Relaxed surfaces of Dy10TiSi9O34 (Cm)

Miller indices refer to the conventional cell with roughly a = 18.9 Å, b = 9.1 Å, c = 9.1 Å, beta = 111.8°. A slab's termination, or an adsorbate's site, needn't be the most stable one. Unless it was free, the lattice is the bulk crystal's, which may come from another functional.

A (111) slab (20 Dy, 68 O, 18 Si and 2 Ti atoms), relaxed in r2SCAN with the first 44 atoms held:
108
Lattice="10.493 0 0 -0.8497 12.7806 0 0 0 25.0115" pbc="T T F"
Si -0.354 8.064 10.718
Si 8.526 0.601 10.97
Si 2.07 3.155 10.96
Si 6.109 5.719 10.961
Ti 3.639 10.861 11.017
Dy 5.133 1.459 11.415
Dy 9.174 3.986 11.445
Dy 2.735 6.535 11.422
Dy 6.792 9.073 11.424
Dy 0.192 11.613 11.439
O 8.78 8.013 11.644
O 0.943 7.818 11.722
O 7.149 0.471 11.819
O 3.4 2.809 11.844
O 0.703 3.046 11.827
O 4.744 5.614 11.829
O 9.849 0.242 11.865
O 7.425 5.344 11.85
O 2.118 10.704 11.941
O 5.1 10.405 11.965
O 5.951 2.786 13.046
O 8.644 2.523 13.079
O 2.195 5.111 13.104
O 9.986 5.36 13.105
O 6.21 7.659 13.103
O 3.498 7.922 13.107
O -0.273 10.205 13.104
O 7.573 10.47 13.077
O 4.606 0.027 13.156
O 1.934 0.313 13.187
Dy 0.177 1.629 13.51
Dy 4.229 4.181 13.484
Dy 8.264 6.756 13.454
Dy 1.696 9.244 13.514
Dy 5.817 11.823 13.531
Si 7.269 2.386 13.919
Si 0.83 5.009 13.976
Si 4.841 7.56 13.982
Si 8.872 10.126 13.991
Si 3.267 0.028 14.128
O 7.121 0.942 14.661
O 0.641 3.551 14.689
O 4.657 6.096 14.706
O 8.725 8.656 14.666
O 2.854 0.62 7.645
O 4.448 8.216 7.582
O 6.992 3.236 7.65
O 8.465 10.822 7.664
O 4.403 4.25 7.816
O 0.504 5.936 7.84
O 1.857 9.256 7.818
O 0.306 1.715 7.905
O 5.915 11.943 7.888
O 8.475 7.031 8.11
Dy 4.94 0.328 8.158
Dy 2.532 5.309 8.216
Dy 6.502 7.937 8.24
Dy 0.04 10.431 8.182
Dy 9.025 2.919 8.272
Si 5.685 3.598 8.543
Si 3.163 8.594 8.494
Si 1.586 0.989 8.585
Si 7.196 11.244 8.579
Si 9.764 6.346 8.821
O 5.301 2.15 9.27
O 2.84 7.145 9.273
O 6.77 9.791 9.305
O 0.354 12.294 9.29
O 9.351 4.795 9.399
O 3.618 9.594 9.734
O 2.069 1.985 9.814
O 6.122 4.598 9.777
O 7.695 12.218 9.818
O 8.636 2.083 10.247
O 2.183 4.621 10.241
O -0.269 9.639 10.158
O 3.714 12.469 10.165
O 6.167 7.199 10.252
O 2.293 11.263 14.745
O 7.289 3.481 15.133
O 0.837 6.198 15.107
O 4.883 8.703 15.152
O 8.869 11.242 15.177
O 4.014 3.351 15.515
O 0.018 0.94 15.612
O 5.72 11.159 15.643
O 8.059 6.226 15.656
O 1.664 8.643 15.677
Si 3.625 1.786 16.059
Si 1.26 7.173 16.378
Si 5.313 9.712 16.384
Si 9.329 12.271 16.385
Ti 7.695 4.612 16.509
Dy 6.847 0.224 16.695
Dy 0.357 2.761 16.71
Dy 4.247 5.244 16.677
Dy 8.438 8.047 16.712
Dy 1.99 10.522 16.735
O 4.888 1.122 16.826
O 2.373 2.158 17.036
O 2.509 6.443 17.097
O 6.597 9.091 17.126
O 0.13 11.62 17.086
O 9.104 3.901 17.347
O -0.022 7.561 17.279
O 4.034 10.123 17.285
O 8.056 12.676 17.299
O 6.216 4.991 17.46

A (010) slab (30 Dy, 102 O, 27 Si and 3 Ti atoms), relaxed in r2SCAN:
162
Lattice="9.072 0 0 2.0246 17.5779 0 0 0 27.9414" pbc="T T F"
O 2.158 5.381 7.784
Dy 4.333 5.34 7.872
O 7.433 9.34 7.919
Dy 7.453 1.506 7.993
O 6.472 5.197 8
Dy 6.817 11.828 7.995
Dy 3.678 16.049 7.967
O 10.521 16.14 8.021
O 0.604 1.475 8.062
O 5.263 1.758 8.054
O 3.011 8.946 8.121
Dy 9.82 9.229 8.118
O 9.146 11.646 8.115
O 4.676 12.21 8.092
O 5.842 15.822 8.08
Ti 1.326 5.799 9.294
Si 4.087 8.501 9.26
Si 6.526 9.155 9.299
O 6.757 13.613 9.323
O 3.745 14.415 9.338
Si 4.489 2.24 9.379
O 7.284 3.081 9.42
O 4.39 3.89 9.426
Si 7.181 4.724 9.365
O 8.74 5.154 9.393
O 4.129 6.819 9.398
Si 3.887 12.775 9.375
Si 6.664 15.269 9.351
O 8.234 15.709 9.391
Si 9.756 16.265 9.441
Si 1.377 1.298 9.467
O 2.917 1.816 9.451
O 0.984 7.592 9.472
O 2.336 12.25 9.469
Si 9.873 11.767 9.571
O 7.554 0.303 9.711
O 3.574 17.252 9.696
O 6.572 10.756 9.786
O 9.889 10.181 10.002
O 7.223 8.294 10.467
O 9.074 12.566 10.719
O 10.535 15.594 10.714
O 5.177 1.691 10.781
O 0.633 1.983 10.754
O 6.49 5.283 10.759
O 3.514 8.985 10.764
O 4.565 12.371 10.832
O 5.986 15.831 10.778
O 2.092 5.19 10.867
Dy 4.279 5.271 11.226
Dy 6.83 12.404 11.236
Dy 7.439 1.86 11.303
Dy 3.74 15.68 11.257
Dy 1.396 8.635 11.392
Dy 4.488 0.075 12.176
Dy 1.369 3.517 12.214
Dy 7.12 7.005 12.177
Dy 4.073 10.622 12.201
Dy 9.826 14.092 12.189
O 7.638 13.994 12.497
O 8.207 3.466 12.634
O 3.64 3.665 12.641
O 4.833 6.886 12.643
O 9.365 7.143 12.625
O 1.821 10.426 12.645
O 2.939 14.146 12.631
O 4.173 17.371 12.649
O 6.9 0.204 12.653
O 6.31 10.753 12.659
Si 1.315 0.368 13.971
O 4.271 1.431 13.971
O 1.388 2.015 13.971
Si 4.346 3.043 13.971
O 5.944 3.387 13.971
Si 7.459 4.013 13.971
O 1.197 4.97 13.971
O 7.316 5.61 13.971
Si 1.023 6.572 13.971
O 2.526 7.28 13.971
Si 4.171 7.561 13.971
O 6.945 8.449 13.971
O 4.238 9.177 13.971
Si 7.01 10.074 13.971
O 8.609 10.423 13.971
Si 10.136 11.012 13.971
O 3.785 11.966 13.971
O 10.012 12.63 13.971
Si 3.638 13.568 13.971
O 5.16 14.151 13.971
Ti 6.888 14.665 13.971
O 9.658 15.562 13.971
O 6.799 16.432 13.971
Si 9.744 17.21 13.971
O 6.9 0.204 15.289
O 8.207 3.466 15.308
O 3.64 3.665 15.3
O 4.833 6.886 15.299
O 9.365 7.143 15.316
O 1.821 10.426 15.297
O 6.31 10.753 15.283
O 2.939 14.146 15.31
O 4.173 17.371 15.292
O 7.638 13.994 15.445
Dy 1.369 3.517 15.728
Dy 4.073 10.622 15.74
Dy 4.488 0.075 15.765
Dy 7.12 7.005 15.765
Dy 9.826 14.092 15.752
Dy 1.396 8.635 16.549
Dy 7.439 1.86 16.638
Dy 4.279 5.271 16.716
Dy 6.83 12.404 16.705
Dy 3.74 15.68 16.685
O 2.092 5.19 17.074
O 4.565 12.371 17.11
O 5.177 1.691 17.16
O 0.633 1.983 17.187
O 6.49 5.283 17.183
O 3.514 8.985 17.177
O 9.074 12.566 17.222
O 10.535 15.594 17.227
O 5.986 15.831 17.164
O 7.223 8.294 17.474
O 9.889 10.181 17.939
O 7.554 0.303 18.231
O 6.572 10.756 18.155
O 3.574 17.252 18.245
Si 9.873 11.767 18.371
Si 1.377 1.298 18.475
O 2.917 1.816 18.49
O 7.284 3.081 18.521
O 4.39 3.89 18.515
O 8.74 5.154 18.548
O 4.129 6.819 18.544
O 0.984 7.592 18.469
O 2.336 12.25 18.473
Si 9.756 16.265 18.5
Si 4.489 2.24 18.562
Si 7.181 4.724 18.577
Ti 1.326 5.799 18.648
Si 6.526 9.155 18.642
Si 3.887 12.775 18.566
O 6.757 13.613 18.618
O 3.745 14.415 18.604
Si 6.664 15.269 18.591
O 8.234 15.709 18.551
Si 4.087 8.501 18.682
O 3.011 8.946 19.82
Dy 9.82 9.229 19.824
O 9.146 11.646 19.826
O 4.676 12.21 19.85
O 0.604 1.475 19.88
Dy 7.453 1.506 19.948
O 5.263 1.758 19.887
O 6.472 5.197 19.941
Dy 6.817 11.828 19.946
O 5.842 15.822 19.861
O 10.521 16.14 19.92
O 7.433 9.34 20.022
Dy 3.678 16.049 19.974
Dy 4.333 5.34 20.069
O 2.158 5.381 20.157

A (31-2) slab (30 Dy, 102 O, 27 Si and 3 Ti atoms), relaxed in r2SCAN with the first 59 atoms held:
162
Lattice="11.3345 0 0 -0.3201 16.5388 0 0 0 26.9922" pbc="T T F"
O 5.393 15.839 11.516
O 1.16 2.581 11.609
O 7.872 5.865 11.63
O 10.02 12.493 11.616
O 5.474 10.002 12.11
O 8.283 0.21 12.187
O 10.257 6.725 12.225
Dy 8.45 2.39 12.284
O 3.521 3.396 12.267
Dy 5.936 12.206 12.348
O 1.064 13.328 12.251
Dy 3.805 5.624 12.353
Dy 10.549 8.982 12.371
Dy 1.377 15.566 12.352
Si 4.173 9.115 12.584
Si 2.275 2.506 12.797
Si 9.027 5.828 12.785
Si -0.182 12.437 12.785
Ti 6.616 15.758 12.818
O 6.299 2.769 12.906
O 1.648 6.053 12.872
O 4.708 7.579 12.909
O 8.387 9.363 12.92
O 3.821 12.692 12.918
O 2.689 0.941 13.001
O 9.445 4.261 13.006
O 0.224 10.871 13.021
O 7.038 14.017 13.004
O 10.633 16.006 12.991
O 5.226 4.955 14.05
O 0.565 8.259 14.028
O 3.652 9.729 14.035
O 9.894 1.623 14.12
O 1.612 3.135 14.15
O 7.321 11.534 14.057
O 2.758 14.857 14.051
O 8.372 6.447 14.151
Si 0.962 6.688 14.208
O 10.495 13.038 14.155
Si 5.619 3.375 14.274
Si 7.766 9.988 14.285
Si 3.15 13.288 14.284
O 5.839 16.459 14.282
Si 10.357 0.061 14.417
Dy 6.236 6.9 14.646
Dy 4.011 0.239 14.742
Dy 10.809 3.552 14.721
Dy 1.581 10.153 14.724
Dy 8.362 13.437 14.704
O 4.361 2.482 14.799
O 11.075 5.792 14.774
O 6.506 9.109 14.783
O 1.899 12.398 14.812
O 8.695 15.724 14.832
O 2.106 6.646 15.362
O 6.733 3.3 15.462
O 8.888 9.927 15.455
O 4.265 13.211 15.476
O 2.187 0.809 15.956
O 2.192 4.105 7.934
O 11.044 9.647 7.886
O 9.157 2.826 8.23
O 4.213 6.081 8.184
O 2.033 16.146 8.246
O 6.666 12.821 8.27
Dy 2.731 1.935 8.418
Dy 7.087 14.911 8.531
Dy 9.453 4.936 8.634
Dy 4.986 7.981 8.61
O 8.25 8.428 8.702
Si 3.322 4.866 8.805
Ti 10.006 8.504 8.839
O 5.138 15.5 8.939
O 9.661 12.321 9.024
O 8.679 0.212 9.111
O 0.781 1.93 9.143
O 4.223 3.497 9.125
O 7.475 5.372 9.132
O 10.643 6.762 9.061
O 6.063 10.201 9.105
Dy 0.121 11.238 9.13
O 1.539 13.44 9.158
Si 8.712 1.814 9.346
Si 1.626 15.073 9.318
Si 6.198 11.781 9.355
O 3.29 8.685 9.538
O 4.15 1.002 10.104
O 10.928 4.225 10.183
Si 4.366 16.025 10.229
O 7.475 2.33 10.281
Si 0.134 2.703 10.348
O 2.714 5.475 10.256
O 6.224 7.456 10.302
O 4.994 12.362 10.309
O 8.429 14.25 10.314
O 0.407 15.541 10.339
O 9.907 9.636 10.368
Si 8.941 12.708 10.37
Si 6.746 5.9 10.458
O 1.945 10.768 10.46
O 9.998 1.838 10.625
Dy 7.491 9.288 10.619
O 7.529 11.769 10.607
O 2.963 15.081 10.555
Dy 0.694 6.164 10.768
Si 2.473 9.216 10.818
Dy 2.853 12.686 10.839
Dy 5.264 2.809 10.855
Dy 9.627 16.002 10.888
O 5.514 5.027 11.013
O 1.091 8.377 11.079
O 9.112 4.164 16.031
Dy 4.739 9.759 16.115
Dy 9.377 6.379 16.199
Dy 0.138 13.066 16.241
Si 0.465 16.521 16.212
Dy 2.624 3.002 16.268
O 4.826 7.491 16.337
O -0.006 10.661 16.454
O 6.755 13.986 16.455
Dy 6.782 16.505 16.472
Si 7.891 3.293 16.599
O 1.036 14.997 16.625
O 7.252 6.9 16.699
O 2.581 10.204 16.725
Si 5.333 13.069 16.736
O 9.311 13.426 16.743
O 8.431 1.742 16.768
O 0.594 3.729 16.764
Ti 3.217 6.478 16.806
Si 9.905 9.743 16.755
O 5.834 11.529 16.846
O 4.32 16.243 16.788
O 3.84 4.728 16.917
O 10.437 8.23 16.915
O 0.003 0.538 17.503
Si 6.005 7.404 17.619
Si 1.343 10.673 17.726
Si 8.097 13.995 17.695
O 4.053 2.221 17.931
O 6.049 8.996 17.95
O 1.396 12.294 17.904
O 7.224 3.817 17.955
O 10.415 5.71 17.951
O 9.133 10.302 18.026
O 4.602 13.557 18.046
Dy 2.877 14.735 17.987
O 8.23 15.578 17.95
O 2.534 7.442 18.065
Si 4.677 0.723 18.174
Si 0.027 4.363 18.216
O 6.27 0.851 18.328
Dy 5.227 4.14 18.439
Dy 9.676 1.268 18.46
O 5.464 6.318 18.641
Dy 0.519 7.341 18.623
Dy 7.213 10.852 18.574
O 0.878 9.617 18.792
O 7.637 12.959 18.788
O 10.509 3.143 18.888
O 1.213 5.148 18.99
O 3.424 16.372 19.155

A (001) slab (20 Dy, 68 O, 18 Si and 2 Ti atoms), relaxed in r2SCAN with the first 52 atoms held:
108
Lattice="9.0424 0 0 -4.5212 9.469 0 0 0 32.0325" pbc="T T F"
O 0 6.281 12.056
Dy -1.745 4.98 12.277
Dy 1.745 4.98 12.277
O 0 3.631 12.602
O 1.336 1.337 12.756
O 7.706 1.337 12.756
Si 4.521 2.972 13.09
O 4.521 7.309 13.141
Si 0 2.138 13.217
O 3.175 3.795 13.526
O 5.867 3.795 13.526
O 4.521 1.446 13.642
Dy 2.742 0.062 13.989
Dy 6.301 0.062 13.989
O 0 8.097 14.356
O -1.327 5.769 14.567
O 1.327 5.769 14.567
O 0 2.283 14.833
Si 4.521 7.445 14.764
Si 0 6.613 15.088
O -3.188 8.283 15.202
O 3.188 8.283 15.202
O 4.521 5.93 15.345
Dy 2.785 4.519 15.677
Dy 6.257 4.519 15.677
O 4.521 3.103 15.942
O 3.163 0.767 16.09
O 5.879 0.767 16.09
Si 4.521 1.579 16.484
Si 0 2.452 16.455
O -1.35 3.265 16.877
O 1.35 3.265 16.877
O 0 0.94 17.038
Dy -2.787 9.01 17.339
Dy 2.787 9.01 17.339
O 4.521 7.584 17.666
O 3.189 5.225 17.83
O 5.853 5.225 17.83
Si 0 6.918 17.817
O 4.521 1.692 18.106
Si 4.521 6.071 18.255
O -1.323 7.724 18.41
O 1.323 7.724 18.41
O 0 5.412 18.479
Dy -1.707 4.025 19.013
Dy 1.707 4.025 19.013
O 0 2.564 19.344
O 1.345 0.201 19.52
O 7.697 0.201 19.52
Si 0 1.047 19.94
Ti 4.521 1.874 19.884
O 4.521 6.243 19.88
O 1.141 6.262 7.526
O -1.639 6.185 7.681
Si -0.232 6.631 8.167
O 4.591 6.709 8.617
O -3.264 9.169 8.628
O 3.012 8.842 8.846
O 4.107 4.009 8.99
Dy 6.106 5.048 8.994
Dy 2.67 5.666 8.95
Si 4.513 8.296 8.971
O 6.075 2.494 9.543
O -0.107 7.527 9.488
O 3.607 1.38 9.634
Si 0.063 3.579 9.577
Si 4.494 2.664 9.858
O -0.011 2.025 10.14
O 1.454 4.258 10.201
O -1.191 4.477 10.206
Dy 7.165 0.817 10.424
Dy 1.807 0.681 10.465
O 4.628 8.411 10.752
O 5.731 6.009 11.098
O 3.095 6.303 11.112
Ti -0.046 7.925 11.317
O 4.432 3.055 11.466
Si 4.507 6.98 11.542
O 1.381 8.935 11.791
O -1.552 8.728 11.875
O 3.016 2.764 20.334
O 6.019 2.841 20.338
Dy -1.878 8.138 20.642
Dy 1.765 8.305 20.582
O 4.414 0.182 20.759
O 0.007 7.007 21.041
O 1.341 4.684 21.077
O -1.26 4.816 21.525
Si 4.425 6.281 21.514
O -0.079 1.128 21.556
Si 0.18 5.575 21.819
O 3.075 7.122 21.845
O -3.329 7.157 21.996
O 4.4 4.822 22.203
Dy 2.567 3.412 22.42
Dy 6.261 3.48 22.409
Si 4.397 0.363 22.489
O 4.412 1.972 22.693
O -1.486 9.03 22.809
O 1.264 9.078 22.806
Si -0.157 1.461 23.178
O 0.836 5.829 23.298
O 1.252 2.173 23.526
O 7.607 2.365 23.518
Dy 2.344 7.409 23.885
O 4.187 9.453 23.877
Dy -3.313 8.072 24.02
O 4.207 6.781 24.567
